Relaxed structures: InAs/In0.625Al0.0625Ga0.3125As0.75Sb0.25 on In0.75Al0.25As(001)

Each layer is strained to the substrate's lattice, and an alloy is one quasirandom cell.

Bulk In0.625Al0.0625Ga0.3125As0.75Sb0.25, strained in its (001) plane (1 Al, 12 As, 5 Ga, 10 In and 4 Sb atoms), relaxed in r2SCAN+rVV10:
32
Lattice="8.4584 0 0 0 8.4584 0 0 0 12.1737" pbc="T T T"
In 4.182 4.228 0.731
Ga 4.158 8.454 0.719
In 0.076 8.376 0.833
In 0.081 4.308 0.873
As 6.208 8.439 2.104
As 6.3 4.248 2.224
As 2.268 8.446 2.337
As 2.207 4.234 2.459
In 6.223 2.086 3.686
Al 2.273 6.374 3.743
In 6.21 6.371 3.728
Ga 2.247 2.074 3.756
Sb 0.079 2.131 5.216
Sb 0.092 6.333 5.212
As 4.153 2.038 5.32
As 4.137 6.424 5.322
Ga 4.208 8.445 6.734
In 4.174 4.245 6.821
In 8.386 0.002 6.93
In 0.079 4.234 7.028
As 6.154 8.434 8.256
As 6.288 4.249 8.374
Sb 2.222 8.447 8.462
As 2.206 4.253 8.594
In 6.198 2.077 9.831
Ga 2.255 2.173 9.924
In 6.291 6.377 9.921
Ga 2.162 6.299 10.006
Sb 0.077 2.122 11.348
As 0.091 6.334 11.359
As 4.141 2.03 11.464
As 4.134 6.427 11.466

A superlattice of the two layers (2 Al, 42 As, 7 Ga, 39 In and 6 Sb atoms), relaxed in r2SCAN:
96
Lattice="8.4584 0 0 0 8.4584 0 0 0 36.8757" pbc="T T T"
In 4.184 0.016 0.708
In 4.186 4.214 0.695
In 0.015 4.233 0.822
In 0.021 8.457 0.889
As 6.285 0.005 2.305
As 2.139 4.225 2.347
As 6.297 4.224 2.282
As 2.155 0.005 2.378
In 2.129 2.123 3.911
In 6.317 2.121 3.862
In 2.135 6.336 3.902
In 6.314 6.338 3.854
As 8.44 2.117 5.413
As 8.441 6.343 5.403
As 4.237 2.118 5.459
As 4.238 6.341 5.456
In 4.232 0 7.003
In 4.233 4.23 7.004
In 8.451 4.233 6.968
In 8.451 8.456 6.967
As 2.102 0 8.535
As 6.353 0 8.542
As 2.103 4.23 8.531
As 6.352 4.231 8.537
In 2.11 2.119 10.089
In 6.352 2.119 10.087
In 2.111 6.341 10.09
In 6.351 6.341 10.088
As 4.236 2.119 11.631
As 8.457 2.13 11.646
As 4.235 6.341 11.634
As 8.457 6.329 11.646
In 4.246 0.002 13.18
In 8.452 -0.001 13.168
In 4.244 4.229 13.192
In 8.455 4.231 13.226
As 2.112 0 14.695
As 6.358 0 14.74
As 2.137 4.23 14.749
As 6.333 4.231 14.786
In 2.127 2.09 16.264
In 6.346 2.094 16.32
In 2.129 6.369 16.267
In 6.344 6.365 16.326
As 0.036 2.126 17.833
As 0.037 6.334 17.838
As 4.21 2.001 17.853
As 4.208 6.456 17.861
Ga 4.21 0.004 19.303
In 4.192 4.224 19.266
In 0.059 0.005 19.368
In 0.08 4.225 19.408
As 6.233 0.001 20.702
As 6.305 4.227 20.773
As 2.269 0 20.863
As 2.21 4.219 20.987
Ga 2.262 2.069 22.3
In 6.221 2.1 22.276
Al 2.265 6.374 22.264
In 6.235 6.357 22.27
Sb 0.096 2.134 23.771
Sb 0.107 6.327 23.765
As 4.138 6.422 23.842
As 4.146 2.038 23.887
Ga 4.207 8.434 25.279
In 4.17 4.256 25.368
In 8.393 0.001 25.476
In 0.089 4.232 25.582
As 6.155 8.43 26.797
As 6.29 4.249 26.917
Sb 2.227 8.443 27.013
As 2.211 4.255 27.15
In 6.19 2.074 28.372
Ga 2.256 2.172 28.475
In 6.286 6.376 28.465
Ga 2.165 6.299 28.561
Sb 0.07 2.112 29.889
As 0.086 6.342 29.899
As 4.14 2.032 30.02
As 4.135 6.423 30.022
Ga 4.151 8.452 31.446
In 4.184 4.228 31.471
In 0.068 4.311 31.566
In 0.078 8.373 31.558
As 6.203 8.434 32.821
As 6.316 4.253 32.956
As 2.266 8.44 33.073
As 2.174 4.241 33.163
In 6.24 2.077 34.399
Ga 2.219 2.093 34.463
Al 2.253 6.358 34.477
In 6.204 6.382 34.458
Sb 0.073 2.082 35.964
As 4.146 2.11 35.982
As 4.126 6.348 36.039
Sb 0.077 6.379 35.962
